Relaxed structures from a DFT study of Co at the coincidence interface of Rh(111) with β-Si3N4(0001)

They can include metastable forms and reference structures, such as a clean host or a free molecule. Learned potentials proposed many of the starting structures, and made any amorphous part.

A periodic cell (CoN96Rh124Si72, net moment 3.9 μB), relaxed in r2SCAN with the first 67 atoms held:
293
Lattice="13.4368 0 0 -6.7184 11.6366 0 0 0 22.7301" pbc="T T T"
Rh 10.272 2.327 1.402
Rh 6.217 4.758 1.366
Rh -0.51 6.887 1.366
Rh 3.595 9.337 1.402
Rh -5.709 11.634 1.366
Rh -0.433 11.614 1.402
Rh -0.466 2.345 1.535
Rh 4.921 2.306 1.535
Rh 8.904 4.659 1.485
Rh 2.261 6.991 1.535
Rh -1.768 9.264 1.485
Rh 6.298 9.356 1.485
Rh 11.728 0.051 1.618
Rh 7.529 2.377 1.618
Rh 0.896 9.215 1.618
Rh 3.647 0.031 1.661
Rh 8.957 0.002 1.681
Rh 2.267 2.318 1.717
Rh -1.8 4.586 1.661
Rh 0.871 4.637 1.717
Rh 3.578 4.687 1.717
Rh -3.114 6.835 1.651
Rh 4.869 7.025 1.661
Rh 7.474 7.039 1.651
Rh -4.362 9.404 1.651
N 11.208 1.064 20.898
N 2.041 1.397 20.892
N 6.912 1.42 20.898
N 4.489 4.951 20.892
N 0.186 5.294 20.892
N 8.804 5.269 20.897
N -2.246 8.872 20.897
N 6.876 9.138 20.897
N 2.033 9.158 20.898
Si 5.164 1.6 20.961
Si -1.199 2.488 20.961
Si 9.484 3.67 20.998
Si -1.53 5.523 21.014
Si 5.545 6.323 21.014
Si 2.751 7.554 20.961
Si 5.152 9.348 20.998
Si -1.201 10.26 20.998
Si -4.018 11.432 21.014
N -2.229 3.908 21.07
N 4.496 7.736 21.07
N -2.269 11.634 21.07
N 2.239 3.881 22.198
N 8.957 0.002 22.286
Si 10.708 0.246 22.33
Si 7.87 1.396 22.33
Si 1.521 2.25 22.301
N -0.155 2.424 22.279
N 4.697 2.535 22.279
Si 4.01 4.075 22.301
Si 1.185 5.318 22.301
N 2.175 6.682 22.279
N -4.48 7.76 22.282
Si 1.574 10 22.33
N 9.006 2.753 22.417
Si 8.342 6.039 22.371
N 6.59 6.101 22.415
N -1.86 6.539 22.415
Si -2.683 8.087 22.371
Si 7.775 9.152 22.371
N 4.597 10.22 22.417
N -0.169 10.305 22.417
N -4.733 10.638 22.415
Rh 6.287 1.532 3.69
Rh 11.62 1.55 3.69
Rh -3.102 8.518 3.749
Rh 2.254 8.557 3.688
Rh 0.884 1.532 3.764
Rh 3.631 1.552 3.824
Rh 8.956 1.562 3.797
Rh -0.469 3.838 3.828
Rh 4.951 3.88 3.764
Rh 7.606 3.887 3.808
Rh 10.298 3.857 3.804
Rh -1.782 6.191 3.791
Rh 0.884 6.224 3.764
Rh 3.562 6.245 3.827
Rh 6.255 6.203 3.795
Rh 8.928 6.185 3.751
Rh -0.452 8.519 3.8
Rh 4.912 8.55 3.798
Rh 7.611 8.571 3.751
Rh -4.472 10.877 3.793
Rh -1.77 10.865 3.799
Rh 0.886 10.853 3.8
Rh 3.594 10.856 3.801
Rh 6.286 10.865 3.808
Rh 2.242 3.875 3.876
Rh 10.316 0.767 5.946
Rh -4.477 7.758 5.884
Rh 2.225 0.788 5.952
Rh 4.949 0.788 5.969
Rh 7.622 0.786 5.957
Rh 12.974 0.778 5.981
Rh 0.876 3.104 6.016
Rh 3.595 3.082 6.018
Rh 6.278 3.084 5.985
Rh 8.967 3.109 5.997
Rh 11.643 3.075 5.993
Rh -0.428 5.435 5.953
Rh 2.254 5.445 6.011
Rh 4.925 5.408 5.954
Rh 7.606 5.425 5.966
Rh 10.296 5.43 5.967
Rh -1.781 7.752 5.965
Rh 0.907 7.759 5.955
Rh 3.566 7.774 5.989
Rh 6.277 7.763 5.963
Rh -5.818 10.094 5.972
Rh -3.128 10.079 5.967
Rh -0.457 10.086 5.99
Rh 2.223 10.082 5.958
Rh 4.932 10.075 5.992
Rh 0.877 0.009 8.135
Rh 3.565 0.028 8.1
Rh 6.276 4.627 8.136
Rh -1.747 4.667 8.1
Rh 4.922 6.941 8.098
Rh -3.168 7.003 8.135
Rh -0.422 7 8.13
Rh 7.657 7.003 8.132
Rh -4.472 9.262 8.135
Rh 2.239 11.631 8.144
Rh 6.283 0.039 8.156
Rh 2.234 2.321 8.168
Rh 10.343 2.3 8.16
Rh 7.656 2.366 8.205
Rh 3.592 4.643 8.161
Rh 0.905 4.67 8.166
Rh 8.997 4.669 8.182
Rh -1.812 9.335 8.187
Rh 0.845 9.317 8.177
Rh 3.547 9.29 8.159
Rh 6.27 9.27 8.182
Rh 4.947 11.582 8.194
Rh -0.423 2.322 8.274
Rh 4.931 2.336 8.276
Rh 2.228 6.971 8.268
Rh 6.34 6.198 10.185
Rh -1.811 6.273 10.186
Rh -4.51 10.805 10.182
Co 0.899 10.904 10.223
Rh 9.019 1.545 10.328
Rh 2.247 3.872 10.297
Rh 10.478 3.85 10.296
Rh 4.815 8.405 10.293
Rh 2.121 8.639 10.345
Rh 3.571 10.815 10.329
Rh -1.813 11.008 10.302
Rh 11.65 1.405 10.363
Rh 6.431 1.58 10.364
Rh -0.492 8.616 10.441
Rh 0.942 1.472 10.508
Rh 3.561 1.694 10.505
Rh -0.289 3.834 10.519
Rh 4.987 3.938 10.515
Rh 7.693 3.903 10.46
Rh 3.483 6.089 10.511
Rh 0.818 6.227 10.514
Rh 8.994 6.208 10.458
Rh 7.6 8.497 10.47
Rh -3.146 8.558 10.467
Rh 6.284 10.778 10.458
N 2.072 1.366 12.282
Si 9.306 3.694 12.33
N 4.487 4.993 12.276
N 0.137 5.274 12.277
N 8.627 5.278 12.285
Si -1.587 5.559 12.318
Si 5.588 6.348 12.313
N -2.214 8.716 12.306
N 6.96 9.279 12.286
Si 5.247 9.485 12.326
Si -1.175 10.075 12.34
Si -4.029 11.371 12.316
N 11.226 1.214 12.388
N 6.765 1.387 12.396
Si 5.077 1.563 12.366
Si -1.197 2.583 12.368
N 11.073 3.951 12.384
Si 2.807 7.503 12.355
N 4.581 7.825 12.379
N 2.133 9.068 12.377
N -2.247 11.502 12.384
N 8.948 0.001 13.608
N 2.231 3.88 13.586
Si 10.69 0.245 13.675
Si 7.869 1.39 13.678
Si 1.552 2.279 13.678
Si 3.957 4.09 13.677
Si 1.185 5.27 13.676
Si 8.219 6.164 13.711
N 8.938 7.754 13.673
Si -2.762 7.92 13.726
Si 7.932 9.181 13.713
Si 1.569 10.009 13.672
N -0.183 10.151 13.746
N -0.18 2.508 13.771
N 4.622 2.475 13.771
N 8.874 2.83 13.756
N -2.046 6.347 13.788
N 6.502 6.345 13.781
N 2.247 6.659 13.764
N 4.721 10.293 13.753
N -4.489 10.578 13.784
N 4.483 0 15.155
N 11.191 1.043 15.168
N 2.002 1.418 15.151
N 6.927 1.42 15.17
Si 5.185 1.614 15.185
Si -1.206 2.454 15.186
Si 9.428 3.686 15.178
N 11.185 3.869 15.157
N 4.477 4.911 15.15
N 0.217 5.311 15.15
N 8.715 5.295 15.161
Si -1.536 5.476 15.197
Si 5.498 6.345 15.193
Si 2.717 7.571 15.18
N 4.465 7.77 15.153
N -2.241 8.787 15.167
N 2.014 9.177 15.163
N 6.934 9.193 15.163
Si 5.184 9.383 15.176
Si -1.199 10.207 15.176
Si -3.986 11.453 15.194
N 8.952 0.001 16.589
Si 10.698 0.193 16.599
Si 7.913 1.417 16.599
Si 1.525 2.269 16.595
N -0.226 2.443 16.621
N 4.708 2.468 16.622
N 8.936 2.851 16.626
N 2.234 3.88 16.579
Si 3.983 4.071 16.595
Si 1.194 5.3 16.594
Si 8.241 6.149 16.606
N -2.011 6.342 16.636
N 6.487 6.325 16.631
N 2.22 6.729 16.618
N 8.952 7.758 16.606
Si -2.736 7.948 16.612
Si 7.913 9.178 16.607
Si 1.527 10.029 16.596
N -0.226 10.197 16.623
N 4.71 10.227 16.625
N -4.496 10.609 16.634
N 11.208 1.027 18.045
N 1.998 1.409 18.04
N 6.938 1.44 18.047
N 4.494 4.909 18.04
N 0.215 5.322 18.041
N 8.718 5.29 18.049
N 1.997 9.173 18.043
N 4.474 -0.001 18.086
Si 5.184 1.609 18.062
Si -1.205 2.461 18.063
Si 9.447 3.688 18.074
N 11.193 3.882 18.087
Si -1.537 5.493 18.087
Si 5.519 6.34 18.086
Si 2.727 7.569 18.06
N 4.477 7.758 18.086
N -2.227 8.79 18.052
N 6.933 9.197 18.05
Si 5.182 9.368 18.074
Si -1.203 10.221 18.073
Si -3.994 11.443 18.086
N 8.956 0.001 19.508
Si 10.704 0.184 19.481
Si 7.923 1.425 19.48
Si 1.522 2.269 19.476
N -0.227 2.452 19.494
N 4.706 2.46 19.495
N 8.96 2.845 19.524
N 2.237 3.881 19.489
Si 3.99 4.067 19.477
Si 1.199 5.306 19.476
Si 8.256 6.146 19.492
N 6.506 6.319 19.532
N -2.01 6.358 19.534
N 2.233 6.729 19.493
N 8.955 7.759 19.514
Si -2.735 7.96 19.494
Si 7.908 9.172 19.492
Si 1.522 10.032 19.48
N -0.226 10.22 19.523
N 4.697 10.213 19.524
N -4.504 10.6 19.533

A slab (CoN96Rh124Si72, net moment 4.3 μB), relaxed in r2SCAN with the first 67 atoms held:
293
Lattice="13.4368 0 0 -6.7184 11.6366 0 0 0 34" pbc="T T F"
N 11.208 1.063 15.329
N 2.041 1.396 15.323
N 6.912 1.42 15.329
N 4.489 4.951 15.323
N 0.187 5.293 15.323
N 8.804 5.268 15.328
N -2.246 8.872 15.328
N 6.876 9.137 15.328
N 2.033 9.157 15.329
Si 5.164 1.599 15.392
Si -1.199 2.487 15.392
Si 9.484 3.669 15.429
Si -1.53 5.523 15.445
Si 5.546 6.323 15.445
Si 2.751 7.554 15.392
Si 5.152 9.348 15.429
Si -1.201 10.26 15.429
Si -4.018 11.432 15.445
N -2.229 3.907 15.501
N 4.496 7.736 15.501
N -2.269 11.634 15.501
N 2.239 3.88 16.629
N 8.957 0.001 16.717
Si 1.521 2.249 16.732
N -0.155 2.424 16.71
N 4.697 2.535 16.71
Si 4.01 4.074 16.732
Si 1.185 5.317 16.732
N 2.175 6.682 16.71
N -4.48 7.759 16.713
Si 10.708 0.245 16.761
Si 7.87 1.396 16.761
N 9.006 2.753 16.848
Si 8.342 6.039 16.802
N 6.59 6.101 16.846
N -1.86 6.539 16.846
Si -2.683 8.087 16.802
Si 7.775 9.151 16.802
Si 1.574 9.999 16.761
N 4.597 10.22 16.848
N -0.169 10.304 16.848
N -4.733 10.638 16.846
Rh 6.217 4.757 18.527
Rh -0.51 6.887 18.527
Rh -5.709 11.633 18.527
Rh 10.272 2.327 18.563
Rh 8.904 4.658 18.646
Rh -1.767 9.263 18.646
Rh 3.595 9.336 18.563
Rh 6.298 9.356 18.646
Rh -0.433 11.614 18.563
Rh -0.466 2.344 18.696
Rh 4.921 2.306 18.696
Rh 2.261 6.99 18.696
Rh 3.647 0.03 18.823
Rh 8.957 0.001 18.842
Rh 11.728 0.05 18.779
Rh 7.529 2.376 18.779
Rh -1.799 4.586 18.823
Rh -3.114 6.835 18.813
Rh 4.869 7.025 18.823
Rh 7.474 7.038 18.813
Rh 0.896 9.214 18.779
Rh -4.362 9.404 18.813
Rh 2.267 2.317 18.878
Rh 0.871 4.637 18.878
Rh 3.578 4.686 18.878
N 4.478 -0.001 6.502
N -2.242 3.881 6.502
N 4.48 7.76 6.501
N 11.189 1.04 6.701
N 2.023 1.425 6.703
N 6.942 1.415 6.7
N 4.473 4.921 6.703
N 0.22 5.295 6.703
N 8.74 5.308 6.708
N -2.248 8.797 6.708
N 2.022 9.186 6.701
N 6.943 9.173 6.708
Si 5.361 1.446 6.943
Si 12.006 2.394 6.943
Si 2.786 7.801 6.943
Si 2.787 0.04 6.952
Si 9.503 3.922 6.951
Si -1.36 5.326 6.952
Si 5.29 6.274 6.951
Si 5.361 9.204 6.951
Si -1.43 10.151 6.95
N 8.957 0.001 8.094
Si 10.698 0.184 8.064
Si 7.928 1.417 8.064
Si 1.528 2.28 8.064
N 2.239 3.88 8.095
Si 3.98 4.064 8.064
Si 1.209 5.296 8.064
Si 8.245 6.16 8.071
N -4.48 7.759 8.102
Si -2.739 7.942 8.071
Si 7.928 9.175 8.071
Si 1.527 10.039 8.064
N 4.666 2.42 8.159
N -0.239 2.508 8.159
N 9.008 2.833 8.166
N -2.054 6.299 8.169
N 6.48 6.388 8.169
N 2.289 6.712 8.159
N 4.666 10.178 8.166
N -0.239 10.266 8.166
N -4.428 10.59 8.169
N 4.478 0.001 9.572
N 11.225 0.994 9.583
N 1.965 1.418 9.584
N 6.963 1.469 9.583
Si 5.214 1.614 9.627
Si -1.211 2.436 9.627
Si 9.432 3.711 9.636
N -2.241 3.88 9.573
N 4.508 4.875 9.584
N 0.243 5.348 9.584
N 8.683 5.298 9.59
Si -1.506 5.494 9.639
Si 5.508 6.316 9.639
Si 2.713 7.59 9.627
N 4.478 7.759 9.572
N -2.211 8.753 9.59
N 1.964 9.177 9.583
N 6.962 9.227 9.59
Si 5.214 9.372 9.636
Si -1.211 10.194 9.636
Si -4.005 11.467 9.639
N 8.957 0.001 11.034
Si 10.702 0.186 11.024
Si 7.925 1.42 11.024
Si 1.527 2.274 11.025
N 2.239 3.88 11.038
Si 3.985 4.066 11.025
Si 1.204 5.299 11.025
Si 8.246 6.154 11.033
N -4.48 7.759 11.044
Si -2.734 7.946 11.033
Si 7.923 9.177 11.033
Si 1.526 10.035 11.024
N -0.227 2.454 11.05
N 4.707 2.458 11.05
N 8.956 2.85 11.063
N -2.012 6.338 11.067
N 6.493 6.333 11.067
N 2.236 6.729 11.05
N -0.228 10.212 11.064
N 4.706 10.215 11.063
N -4.483 10.606 11.067
N 4.475 -0.001 12.518
N 11.214 1.024 12.472
N 1.995 1.408 12.472
N 6.943 1.444 12.472
Si 5.189 1.607 12.495
Si -1.205 2.461 12.495
Si 9.451 3.693 12.512
N -2.24 3.884 12.518
N 4.501 4.905 12.472
N 0.22 5.327 12.472
N 8.72 5.291 12.48
Si -1.53 5.494 12.52
Si 5.521 6.337 12.52
Si 2.732 7.572 12.495
N 4.481 7.757 12.518
N -2.224 8.787 12.48
N 1.996 9.172 12.472
N 6.939 9.199 12.48
Si 5.189 9.364 12.512
Si -1.205 10.22 12.513
Si -3.993 11.446 12.52
N 8.957 0.001 13.941
Si 10.706 0.185 13.911
Si 7.924 1.424 13.911
Si 1.523 2.269 13.908
N -0.227 2.453 13.924
N 4.707 2.458 13.924
N 2.239 3.88 13.928
Si 3.992 4.066 13.908
Si 1.202 5.305 13.908
Si 8.258 6.146 13.924
N 2.236 6.729 13.924
N -4.48 7.759 13.948
Si -2.733 7.96 13.924
Si 7.91 9.171 13.924
Si 1.524 10.032 13.911
N 8.962 2.843 13.956
N 6.508 6.32 13.964
N -2.008 6.358 13.964
N -0.225 10.221 13.956
N 4.698 10.213 13.956
N -4.502 10.6 13.964
Rh 6.281 1.529 20.849
Rh 11.623 1.547 20.847
Rh 2.249 8.55 20.848
Rh 0.889 1.524 20.921
Rh 4.948 3.884 20.92
Rh 0.877 6.219 20.92
Rh 8.921 6.185 20.913
Rh -3.103 8.508 20.912
Rh 4.915 8.556 20.95
Rh 7.617 8.57 20.912
Rh 3.631 1.541 20.978
Rh 8.953 1.552 20.962
Rh -0.479 3.837 20.978
Rh 2.238 3.873 21.032
Rh 7.599 3.889 20.966
Rh 10.285 3.851 20.953
Rh -1.786 6.184 20.962
Rh 3.564 6.249 20.979
Rh 6.25 6.204 20.963
Rh -0.453 8.51 20.966
Rh -4.467 10.873 20.962
Rh -1.765 10.855 20.954
Rh 0.892 10.852 20.961
Rh 3.589 10.859 20.965
Rh 6.29 10.863 20.968
Rh -0.444 0.771 23.135
Rh 2.244 0.773 23.146
Rh 4.945 0.771 23.142
Rh 7.625 0.769 23.138
Rh 10.294 0.761 23.137
Rh 6.267 3.101 23.135
Rh 8.947 3.097 23.147
Rh 11.635 3.08 23.145
Rh -0.449 5.42 23.146
Rh 4.921 5.428 23.146
Rh 10.289 5.413 23.13
Rh 0.891 7.749 23.135
Rh 3.572 7.77 23.142
Rh 6.266 7.769 23.128
Rh 8.957 7.752 23.092
Rh -3.12 10.074 23.131
Rh -0.445 10.071 23.147
Rh 2.234 10.09 23.139
Rh 4.933 10.089 23.148
Rh 0.885 3.098 23.165
Rh 3.587 3.09 23.166
Rh 2.244 5.436 23.165
Rh 7.596 5.431 23.152
Rh -1.789 7.735 23.152
Rh -5.809 10.091 23.154
Rh 11.618 -0.001 25.325
Rh -0.459 2.316 25.308
Rh 2.241 2.322 25.336
Rh 4.935 2.313 25.307
Rh 7.622 2.293 25.326
Rh 10.283 2.296 25.307
Rh -1.795 4.648 25.321
Rh 0.895 4.645 25.335
Rh 3.578 4.649 25.333
Rh 6.265 4.647 25.321
Rh 8.954 4.643 25.32
Rh -3.144 6.972 25.297
Rh -0.446 6.973 25.321
Rh 2.241 6.988 25.306
Rh 4.928 6.978 25.321
Rh 7.615 6.986 25.296
Rh -4.472 9.298 25.299
Rh -1.786 9.303 25.321
Rh 0.912 9.325 25.326
Rh 3.572 9.33 25.307
Rh 6.268 9.307 25.321
Rh -5.822 11.635 25.321
Rh -3.136 11.627 25.321
Rh -0.421 11.628 25.306
Co 2.239 11.63 25.326
Rh 8.956 1.524 27.443
Rh 0.916 10.869 27.443
Rh 3.564 10.871 27.443
Rh 0.893 1.548 27.473
Rh 3.588 1.544 27.476
Rh 6.27 1.544 27.468
Rh 11.642 1.55 27.468
Rh -0.455 3.873 27.477
Rh 2.239 3.877 27.49
Rh 4.927 3.874 27.471
Rh 7.61 3.877 27.474
Rh 10.3 3.876 27.472
Rh -1.792 6.205 27.46
Rh 0.896 6.206 27.47
Rh 3.585 6.209 27.475
Rh 6.273 6.202 27.46
Rh 8.956 6.202 27.458
Rh -3.136 8.53 27.459
Rh -0.449 8.527 27.475
Rh 2.242 8.533 27.467
Rh 4.927 8.53 27.471
Rh 7.614 8.529 27.46
Rh -4.483 10.857 27.462
Rh -1.793 10.857 27.47
Rh 6.272 10.86 27.472

A slab (CoN96Rh124Si72, net moment 5.5 μB), relaxed in r2SCAN with the first 67 atoms held:
293
Lattice="13.4368 0 0 -6.7184 11.6366 0 0 0 34" pbc="T T F"
N 11.208 1.063 15.329
N 2.041 1.396 15.323
N 6.912 1.42 15.329
N 4.489 4.951 15.323
N 0.187 5.293 15.323
N 8.804 5.268 15.328
N -2.246 8.872 15.328
N 6.876 9.137 15.328
N 2.033 9.157 15.329
Si 5.164 1.599 15.392
Si -1.199 2.487 15.392
Si 9.484 3.669 15.429
Si -1.53 5.523 15.445
Si 5.546 6.323 15.445
Si 2.751 7.554 15.392
Si 5.152 9.348 15.429
Si -1.201 10.26 15.429
Si -4.018 11.432 15.445
N -2.229 3.907 15.501
N 4.496 7.736 15.501
N -2.269 11.634 15.501
N 2.239 3.88 16.629
N 8.957 0.001 16.717
Si 1.521 2.249 16.732
N -0.155 2.424 16.71
N 4.697 2.535 16.71
Si 4.01 4.074 16.732
Si 1.185 5.317 16.732
N 2.175 6.682 16.71
N -4.48 7.759 16.713
Si 10.708 0.245 16.761
Si 7.87 1.396 16.761
N 9.006 2.753 16.848
Si 8.342 6.039 16.802
N 6.59 6.101 16.846
N -1.86 6.539 16.846
Si -2.683 8.087 16.802
Si 7.775 9.151 16.802
Si 1.574 9.999 16.761
N 4.597 10.22 16.848
N -0.169 10.304 16.848
N -4.733 10.638 16.846
Rh 6.217 4.757 18.527
Rh -0.51 6.887 18.527
Rh -5.709 11.633 18.527
Rh 10.272 2.327 18.563
Rh 8.904 4.658 18.646
Rh -1.767 9.263 18.646
Rh 3.595 9.336 18.563
Rh 6.298 9.356 18.646
Rh -0.433 11.614 18.563
Rh -0.466 2.344 18.696
Rh 4.921 2.306 18.696
Rh 2.261 6.99 18.696
Rh 3.647 0.03 18.823
Rh 8.957 0.001 18.842
Rh 11.728 0.05 18.779
Rh 7.529 2.376 18.779
Rh -1.799 4.586 18.823
Rh -3.114 6.835 18.813
Rh 4.869 7.025 18.823
Rh 7.474 7.038 18.813
Rh 0.896 9.214 18.779
Rh -4.362 9.404 18.813
Rh 2.267 2.317 18.878
Rh 0.871 4.637 18.878
Rh 3.578 4.686 18.878
N 4.478 -0.001 6.502
N -2.242 3.881 6.502
N 4.48 7.76 6.501
N 11.189 1.039 6.701
N 2.023 1.425 6.703
N 6.942 1.415 6.701
N 4.473 4.921 6.703
N 0.221 5.295 6.703
N 8.74 5.308 6.707
N -2.248 8.797 6.707
N 2.022 9.186 6.701
N 6.943 9.173 6.707
Si 5.361 1.446 6.944
Si 12.007 2.394 6.943
Si 2.786 7.801 6.943
Si 2.787 0.04 6.952
Si 9.504 3.922 6.95
Si -1.36 5.325 6.952
Si 5.29 6.274 6.951
Si 5.361 9.204 6.95
Si -1.43 10.15 6.95
N 8.957 0.001 8.095
Si 10.698 0.184 8.064
Si 7.929 1.417 8.064
Si 1.528 2.28 8.064
N 2.239 3.88 8.095
Si 3.98 4.064 8.064
Si 1.209 5.296 8.064
Si 8.245 6.16 8.071
N -4.48 7.759 8.102
Si -2.739 7.942 8.071
Si 7.928 9.175 8.071
Si 1.527 10.039 8.064
N 4.666 2.42 8.159
N -0.239 2.508 8.159
N 9.008 2.833 8.166
N -2.054 6.299 8.169
N 6.48 6.388 8.169
N 2.289 6.712 8.159
N 4.666 10.178 8.166
N -0.239 10.266 8.166
N -4.428 10.59 8.169
N 4.479 0.001 9.572
N 11.226 0.994 9.583
N 1.966 1.418 9.584
N 6.963 1.469 9.583
Si 5.214 1.614 9.627
Si -1.211 2.436 9.627
Si 9.432 3.711 9.636
N -2.241 3.88 9.572
N 4.508 4.875 9.584
N 0.243 5.348 9.584
N 8.683 5.297 9.59
Si -1.506 5.494 9.639
Si 5.509 6.316 9.639
Si 2.713 7.59 9.627
N 4.479 7.759 9.572
N -2.211 8.752 9.59
N 1.965 9.177 9.583
N 6.962 9.227 9.59
Si 5.214 9.372 9.636
Si -1.211 10.194 9.636
Si -4.005 11.467 9.639
N 8.957 0.001 11.034
Si 10.702 0.185 11.024
Si 7.925 1.42 11.024
Si 1.527 2.274 11.025
N 2.239 3.88 11.037
Si 3.986 4.066 11.025
Si 1.204 5.299 11.025
Si 8.246 6.154 11.033
N -4.48 7.759 11.043
Si -2.734 7.946 11.033
Si 7.923 9.177 11.033
Si 1.526 10.034 11.024
N -0.227 2.454 11.05
N 4.707 2.458 11.05
N 8.956 2.85 11.064
N -2.012 6.338 11.067
N 6.493 6.333 11.067
N 2.236 6.729 11.05
N -0.227 10.213 11.064
N 4.706 10.215 11.064
N -4.483 10.606 11.067
N 4.475 -0.001 12.518
N 11.214 1.024 12.472
N 1.995 1.408 12.472
N 6.943 1.444 12.472
Si 5.189 1.607 12.495
Si -1.205 2.461 12.495
Si 9.451 3.693 12.513
N -2.24 3.884 12.518
N 4.501 4.905 12.472
N 0.22 5.327 12.472
N 8.72 5.291 12.479
Si -1.53 5.494 12.52
Si 5.521 6.337 12.52
Si 2.732 7.572 12.495
N 4.481 7.757 12.518
N -2.223 8.787 12.48
N 1.996 9.172 12.472
N 6.939 9.199 12.48
Si 5.189 9.364 12.513
Si -1.205 10.22 12.513
Si -3.993 11.446 12.52
N 8.957 0.001 13.941
Si 10.706 0.185 13.911
Si 7.924 1.424 13.911
Si 1.523 2.269 13.908
N -0.227 2.453 13.924
N 4.707 2.458 13.924
N 2.239 3.88 13.927
Si 3.992 4.066 13.908
Si 1.202 5.305 13.908
Si 8.258 6.146 13.924
N 2.236 6.729 13.924
N -4.48 7.759 13.947
Si -2.733 7.96 13.924
Si 7.91 9.171 13.924
Si 1.524 10.032 13.911
N 8.962 2.843 13.956
N 6.509 6.32 13.964
N -2.009 6.358 13.964
N -0.225 10.221 13.956
N 4.698 10.213 13.956
N -4.502 10.6 13.964
Rh 6.285 1.526 20.849
Rh 11.618 1.545 20.848
Rh 2.25 8.556 20.849
Rh 0.889 1.523 20.92
Rh 4.95 3.885 20.919
Rh 0.876 6.219 20.919
Rh 8.921 6.186 20.915
Rh -3.104 8.508 20.914
Rh 4.916 8.555 20.948
Rh 7.617 8.569 20.914
Rh 3.633 1.542 20.977
Rh 8.952 1.556 20.958
Rh -0.479 3.835 20.977
Rh 2.239 3.873 21.034
Rh 7.599 3.89 20.963
Rh 10.286 3.853 20.951
Rh -1.786 6.184 20.964
Rh 3.562 6.249 20.977
Rh 6.249 6.205 20.965
Rh -0.454 8.51 20.964
Rh 0.889 10.849 20.958
Rh -4.467 10.874 20.966
Rh -1.766 10.854 20.953
Rh 3.592 10.857 20.961
Rh 6.291 10.862 20.966
Rh -0.439 0.772 23.132
Rh 2.243 0.77 23.137
Rh 4.94 0.773 23.14
Rh 7.616 0.775 23.129
Rh 10.303 0.767 23.128
Rh 6.265 3.106 23.132
Rh 8.947 3.105 23.143
Rh 11.639 3.084 23.142
Rh -0.454 5.423 23.135
Rh 4.926 5.43 23.135
Rh 10.289 5.417 23.132
Rh 0.889 7.745 23.133
Rh 3.574 7.764 23.14
Rh 6.269 7.769 23.131
Rh 8.957 7.753 23.096
Rh -3.122 10.074 23.133
Rh -0.45 10.068 23.145
Rh 2.234 10.079 23.13
Rh 4.938 10.086 23.146
Rh 0.888 3.1 23.165
Rh 3.585 3.092 23.166
Rh 2.243 5.432 23.164
Rh 7.596 5.434 23.155
Rh -1.791 7.735 23.155
Rh -5.807 10.091 23.157
Rh 0.894 0.003 25.326
Rh 11.644 -0.001 25.323
Rh -0.455 2.32 25.313
Rh 4.931 2.318 25.313
Rh 7.609 2.318 25.321
Rh 10.296 2.32 25.302
Rh -1.793 4.644 25.323
Rh 6.262 4.643 25.323
Rh 8.954 4.649 25.316
Rh -3.142 6.971 25.302
Rh -0.442 6.971 25.325
Rh 2.241 6.982 25.314
Rh 4.923 6.978 25.324
Rh 7.612 6.984 25.301
Rh -4.472 9.302 25.304
Rh -1.791 9.299 25.32
Rh 0.899 9.302 25.323
Rh 3.584 9.308 25.303
Rh 6.273 9.305 25.32
Rh -3.133 11.631 25.325
Rh -0.446 11.629 25.303
Rh 2.239 11.629 25.312
Rh 2.243 2.333 25.352
Rh 0.903 4.639 25.351
Rh 3.569 4.646 25.35
Co 2.239 3.876 27.43
Rh 6.268 1.546 27.471
Rh 8.954 1.543 27.468
Rh 0.895 1.562 27.474
Rh 3.586 1.559 27.478
Rh 11.643 1.553 27.47
Rh -0.444 3.869 27.479
Rh 4.915 3.871 27.474
Rh 7.622 3.876 27.478
Rh 10.289 3.876 27.475
Rh -1.785 6.2 27.46
Rh 0.903 6.194 27.473
Rh 3.577 6.197 27.478
Rh 6.266 6.197 27.461
Rh 8.956 6.206 27.461
Rh -3.139 8.527 27.462
Rh -0.452 8.533 27.479
Rh 2.243 8.529 27.47
Rh 4.93 8.537 27.476
Rh 7.618 8.528 27.463
Rh -4.483 10.865 27.462
Rh -1.786 10.85 27.475
Rh 0.902 10.858 27.469
Rh 3.578 10.862 27.47
Rh 6.266 10.853 27.478
